Relaxed structures: C2221 Y3TaO7(110) on Fd-3m Si(111)

1 cell of Y3TaO7(110) on 4 of Si(111), with [1-10] along [1-21]; the film is strained by +3.5% and +3.5% in the plane and −2.6% along its normal. The learned potential PET-MAD placed the film on the substrate, for up to three pairs of terminations. DFT then relaxed up to 6 Å on each side of the interface, with the rest of the substrate held and the rest of the film rigid, and the same atoms of each slab alone.

The interface (4 H, 42 O, 64 Si, 6 Ta and 18 Y atoms), relaxed in r2SCAN+rVV10:
134
Lattice="0 6.6516 0 -7.6806 0 0 0 0 57.6" pbc="T T F"
H -7.669 0.006 7.281
H -3.829 0.006 7.281
H -5.749 3.332 7.281
H -1.909 3.332 7.281
Si -7.672 0.004 8.775
Si -3.832 0.004 8.775
Si -5.752 3.33 8.775
Si -1.912 3.33 8.775
Si -5.753 1.111 9.531
Si -1.913 1.111 9.531
Si -7.673 4.437 9.531
Si -3.833 4.437 9.531
Si -5.751 1.112 11.88
Si -1.911 1.112 11.88
Si -7.671 4.438 11.88
Si -3.831 4.438 11.88
Si -7.671 2.22 12.659
Si -3.831 2.22 12.659
Si -5.751 5.546 12.659
Si -1.911 5.546 12.659
Si -3.84 2.217 15.006
Si 0 2.217 15.006
Si -5.76 5.543 15.006
Si -1.92 5.543 15.006
Si -3.84 0 15.79
Si 0 0 15.79
Si -5.76 3.326 15.79
Si -1.92 3.326 15.79
Si -3.84 0 18.142
Si 0 0 18.142
Si -5.76 3.326 18.142
Si -1.92 3.326 18.142
Si -5.76 1.109 18.926
Si -1.92 1.109 18.926
Si -3.84 4.434 18.926
Si 0 4.434 18.926
Si -5.76 1.109 21.277
Si -1.92 1.109 21.277
Si -3.84 4.434 21.277
Si 0 4.434 21.277
Si -3.84 2.217 22.061
Si 0 2.217 22.061
Si -5.76 5.543 22.061
Si -1.92 5.543 22.061
Si -3.84 2.217 24.413
Si 0 2.217 24.413
Si -5.76 5.543 24.413
Si -1.92 5.543 24.413
Si -3.84 0 25.197
Si 0 0 25.197
Si -5.76 3.326 25.197
Si -1.92 3.326 25.197
Si -5.756 3.32 27.545
Si 0 0.015 27.554
Si -1.928 3.329 27.553
Si -3.839 6.64 27.551
Si -5.751 1.107 28.311
Si -1.928 1.114 28.317
Si -7.676 4.445 28.279
Si -3.849 4.436 28.326
Si -7.672 4.46 30.619
Si -5.704 1.124 30.66
Si -1.983 1.133 30.67
Si -3.858 4.391 30.683
Si -7.664 2.237 31.334
Si -1.931 5.537 31.377
Si -5.757 5.567 31.42
Si -3.866 2.247 31.664
O -7.64 2.271 33.029
O -1.885 5.514 33.072
O -5.791 5.573 33.137
Y -1.887 1.153 33.767
Y -5.822 1.097 34.03
Y -7.666 4.4 34.077
Y -3.841 4.523 34.094
O -5.668 3.202 34.647
O -1.985 3.238 34.675
O -3.68 0.216 34.792
O -0.165 0.175 34.825
O -5.76 0.721 36.347
O -7.487 4.656 36.346
O -4.029 4.682 36.342
Ta -7.634 6.645 36.836
Ta -3.884 0.02 36.851
Y -5.716 3.12 36.858
Y -1.928 3.471 36.873
O -1.933 6.204 37.155
O -3.628 1.964 37.293
O -0.173 2.001 37.281
O -4.152 6.307 38.698
O -7.515 6.529 38.796
O -1.9 3.506 39
O -5.783 3.413 39.071
Y -0.001 2.126 39.649
Y -1.977 5.665 39.591
Y -3.839 2.417 39.935
Y -5.829 5.515 39.993
O -1.954 1.119 40.513
O -5.767 1.025 40.583
O -3.658 4.659 40.793
O -0.297 4.84 40.877
O -4.038 2.513 42.281
O -7.43 2.58 42.38
O -5.768 5.04 42.378
Y -5.736 1 42.746
Ta -7.674 4.489 42.737
Y -1.883 1.362 42.752
Ta -3.838 4.521 42.763
O -1.928 3.963 43.119
O -3.569 6.429 43.135
O -0.18 6.495 43.21
O -4.152 4.13 44.612
O -7.515 4.352 44.71
O -1.9 1.329 44.914
O -5.782 1.209 44.975
Y -2.046 3.467 45.545
Y -7.671 6.592 45.512
Y -3.818 0.327 45.898
Y -5.771 3.321 45.935
O -1.862 5.602 46.531
O -5.841 5.513 46.595
O -0.244 2.425 46.678
O -3.717 2.457 46.665
O -3.952 0.262 48.143
O -5.813 2.976 48.24
Ta -0.062 2.359 48.51
O -7.309 0.46 48.75
Y -5.645 5.486 48.673
Y -1.922 5.854 48.679
Ta -3.856 2.339 48.828
O -1.901 1.802 48.956
O -3.548 4.279 49.034
O -0.338 4.198 49.064
O -4.543 1.756 50.339

The strained slab of C2221 Y3TaO7(110) alone (42 O, 6 Ta and 18 Y atoms), relaxed in r2SCAN+rVV10:
66
Lattice="0 6.6516 0 -7.6806 0 0 0 0 30.72" pbc="T T F"
O -7.661 2.166 6.707
O -1.856 5.524 6.885
O -5.859 5.537 7.111
Y -1.778 1.057 7.377
Y -0.055 4.26 7.51
Y -6.059 0.972 7.745
Y -3.855 4.716 7.833
O -5.44 3 8.34
O -2.089 3.141 8.351
O -3.662 0.298 8.554
O -0.3 0.364 8.715
O -7.431 4.688 10.062
O -4.032 4.725 10.093
O -5.77 0.485 10.182
Ta -3.835 0.054 10.545
Y -5.677 3.11 10.496
Y -1.898 3.448 10.519
Ta -7.657 6.6 10.561
O -1.913 6.162 10.902
O -3.618 1.954 11.015
O -0.16 1.97 10.989
O -4.129 6.277 12.391
O -7.492 6.499 12.489
O -1.877 3.475 12.693
O -5.76 3.383 12.764
Y -7.659 2.095 13.342
Y -1.954 5.635 13.284
Y -3.815 2.386 13.628
Y -5.806 5.485 13.686
O -1.93 1.089 14.206
O -5.744 0.995 14.276
O -3.635 4.629 14.486
O -0.274 4.81 14.57
O -4.015 2.482 15.974
O -7.407 2.55 16.073
O -5.744 5.01 16.071
Y -5.712 0.97 16.439
Y -1.86 1.332 16.445
Ta -7.651 4.459 16.43
Ta -3.815 4.491 16.456
O -1.905 3.932 16.812
O -3.546 6.398 16.828
O -0.156 6.465 16.903
O -4.129 4.1 18.305
O -7.492 4.322 18.403
O -1.877 1.298 18.607
O -5.759 1.178 18.668
Y -2.023 3.436 19.238
Y -7.648 6.561 19.205
Y -3.795 0.297 19.59
Y -5.748 3.29 19.629
O -1.839 5.572 20.224
O -5.817 5.482 20.288
O -3.694 2.426 20.358
O -0.221 2.395 20.371
O -3.929 0.232 21.836
O -5.79 2.946 21.934
Ta -0.039 2.329 22.203
O -7.286 0.43 22.443
Y -5.622 5.456 22.366
Y -1.899 5.823 22.372
Ta -3.832 2.309 22.521
O -1.878 1.772 22.649
O -3.525 4.249 22.727
O -0.314 4.168 22.757
O -4.52 1.726 24.032

The interface (4 H, 42 O, 64 Si, 6 Ta and 18 Y atoms), relaxed in r2SCAN+rVV10:
134
Lattice="0 6.6516 0 -7.6806 0 0 0 0 57.6" pbc="T T F"
H -7.669 0.006 7.269
H -3.829 0.006 7.269
H -5.749 3.332 7.269
H -1.909 3.332 7.269
Si -7.672 0.004 8.763
Si -3.832 0.004 8.763
Si -5.752 3.33 8.763
Si -1.912 3.33 8.763
Si -5.753 1.111 9.519
Si -1.913 1.111 9.519
Si -7.673 4.437 9.519
Si -3.833 4.437 9.519
Si -5.751 1.112 11.868
Si -1.911 1.112 11.868
Si -7.671 4.438 11.868
Si -3.831 4.438 11.868
Si -7.671 2.22 12.648
Si -3.831 2.22 12.648
Si -5.751 5.546 12.648
Si -1.911 5.546 12.648
Si -3.84 2.217 14.995
Si 0 2.217 14.995
Si -5.76 5.543 14.995
Si -1.92 5.543 14.995
Si -3.84 0 15.778
Si 0 0 15.778
Si -5.76 3.326 15.778
Si -1.92 3.326 15.778
Si -3.84 0 18.13
Si 0 0 18.13
Si -5.76 3.326 18.13
Si -1.92 3.326 18.13
Si -5.76 1.109 18.914
Si -1.92 1.109 18.914
Si -3.84 4.434 18.914
Si 0 4.434 18.914
Si -5.76 1.109 21.266
Si -1.92 1.109 21.266
Si -3.84 4.434 21.266
Si 0 4.434 21.266
Si -3.84 2.217 22.05
Si 0 2.217 22.05
Si -5.76 5.543 22.05
Si -1.92 5.543 22.05
Si -3.84 2.217 24.401
Si 0 2.217 24.401
Si -5.76 5.543 24.401
Si -1.92 5.543 24.401
Si -3.84 0 25.185
Si 0 0 25.185
Si -5.76 3.326 25.185
Si -1.92 3.326 25.185
Si -3.829 0.005 27.536
Si -1.929 3.319 27.544
Si -5.755 3.352 27.536
Si -0.029 0.001 27.551
Si -5.758 1.123 28.242
Si -0.016 4.433 28.309
Si -3.826 4.451 28.342
Si -1.951 1.12 28.394
Si -5.764 1.081 30.6
Si -0.027 4.347 30.63
Si -3.703 4.458 30.741
Si -1.754 0.968 30.841
Si -3.74 2.147 31
Si -5.781 5.488 31.3
Si -7.582 2.205 31.558
Si -1.785 5.436 31.764
O -5.977 5.64 32.917
O -2.12 3.284 34.433
O -5.21 3.287 34.473
O -3.685 5.712 34.523
Y -3.652 1.593 34.697
Y -7.507 2.041 34.654
Ta -5.583 5.134 34.721
Ta -1.828 5.16 34.743
O -1.488 0.5 34.872
O -7.543 4.604 35.024
O -5.779 0.571 35.164
O -1.958 5.086 36.644
O -5.479 5.077 36.682
O -3.667 1.9 36.837
O -7.553 2.027 36.791
Y -7.573 4.196 37.407
Y -5.622 0.649 37.47
Y -1.748 0.871 37.739
Y -3.727 4.044 37.791
O -7.532 6.306 38.337
O -3.707 6.179 38.396
O -1.581 3.182 38.593
O -5.901 3.363 38.678
O -1.961 1.036 40.081
O -5.353 1.103 40.181
O -3.69 3.563 40.178
Ta -5.597 3.012 40.538
Y -3.658 6.175 40.546
Ta -1.761 3.044 40.563
Y -7.486 6.537 40.552
O -7.531 2.486 40.919
O -1.492 4.952 40.935
O -5.783 5.018 41.01
O -2.075 2.653 42.412
O -5.438 2.875 42.51
O -7.503 6.503 42.714
O -3.706 6.411 42.785
Y -7.58 2.011 43.305
Y -5.605 5.123 43.363
Y -1.761 5.414 43.649
Y -3.751 1.861 43.707
O -7.557 4.116 44.227
O -3.69 4.023 44.297
O -1.581 1.005 44.507
O -5.901 1.186 44.591
O -5.416 5.53 45.982
O -1.958 5.528 45.989
O -3.695 1.339 46.08
Ta -1.757 0.9 46.436
Ta -5.618 0.782 46.45
Y -3.691 4.05 46.476
Y -7.47 4.377 46.502
O -7.556 0.347 46.803
O -5.824 2.759 46.897
O -1.548 2.811 46.933
O -2.073 0.472 48.282
O -5.443 0.538 48.437
O -3.885 4.351 48.649
O -7.257 4.474 48.658
Y -5.633 2.767 49.17
Y -0.164 6.508 49.271
Y -1.829 3.232 49.491
Y -3.561 6.439 49.623
O -7.634 1.946 49.909
O -3.644 1.963 50.123
O -1.765 5.324 50.304

The strained slab of C2221 Y3TaO7(110) alone (42 O, 6 Ta and 18 Y atoms), relaxed in r2SCAN+rVV10:
66
Lattice="0 6.6516 0 -7.6806 0 0 0 0 30.72" pbc="T T F"
O -6.374 5.965 6.688
O -5.401 3.435 8.007
O -2.196 3.513 7.999
O -3.762 5.897 8.095
Ta -5.719 5.377 8.213
O -1.492 0.605 8.282
Y -3.789 1.859 8.356
Y -7.515 2.231 8.359
Ta -1.924 5.357 8.534
O -7.668 4.751 8.792
O -5.815 0.802 8.894
O -0.03 2.206 10.436
O -5.581 5.257 10.365
O -2.104 5.306 10.366
O -3.721 2.115 10.505
Y -5.678 0.745 11.143
Y -7.625 4.396 11.101
Y -1.848 1.132 11.521
Y -3.909 4.248 11.489
O -3.806 6.384 12.122
O -7.638 6.507 12.053
O -1.674 3.374 12.321
O -5.993 3.555 12.405
O -2.054 1.228 13.808
O -5.445 1.295 13.908
O -3.783 3.756 13.905
Y -7.579 0.077 14.279
Ta -5.69 3.204 14.265
Ta -1.854 3.236 14.291
Y -3.751 6.367 14.273
O -7.624 2.678 14.646
O -1.585 5.144 14.662
O -5.876 5.21 14.738
O -2.168 2.845 16.139
O -5.531 3.067 16.237
O -7.596 0.044 16.442
O -3.799 6.603 16.512
Y -7.673 2.203 17.032
Y -5.698 5.315 17.09
Y -3.844 2.053 17.435
Y -1.854 5.606 17.377
O -3.783 4.215 18.025
O -7.65 4.309 17.955
O -1.674 1.197 18.235
O -5.993 1.378 18.319
O -5.509 5.722 19.709
O -2.051 5.721 19.716
O -3.788 1.531 19.807
Ta -5.711 0.974 20.178
Ta -1.85 1.092 20.163
Y -3.783 4.242 20.203
Y -7.563 4.569 20.23
O -7.649 0.539 20.53
O -5.917 2.951 20.624
O -1.641 3.003 20.66
O -2.166 0.664 22.009
O -5.536 0.73 22.165
O -3.978 4.543 22.376
O -7.35 4.667 22.386
Y -5.726 2.959 22.897
Y -0.257 0.049 22.998
Y -1.922 3.425 23.219
Y -3.654 6.631 23.35
O -0.047 2.138 23.636
O -3.737 2.155 23.851
O -1.858 5.516 24.032
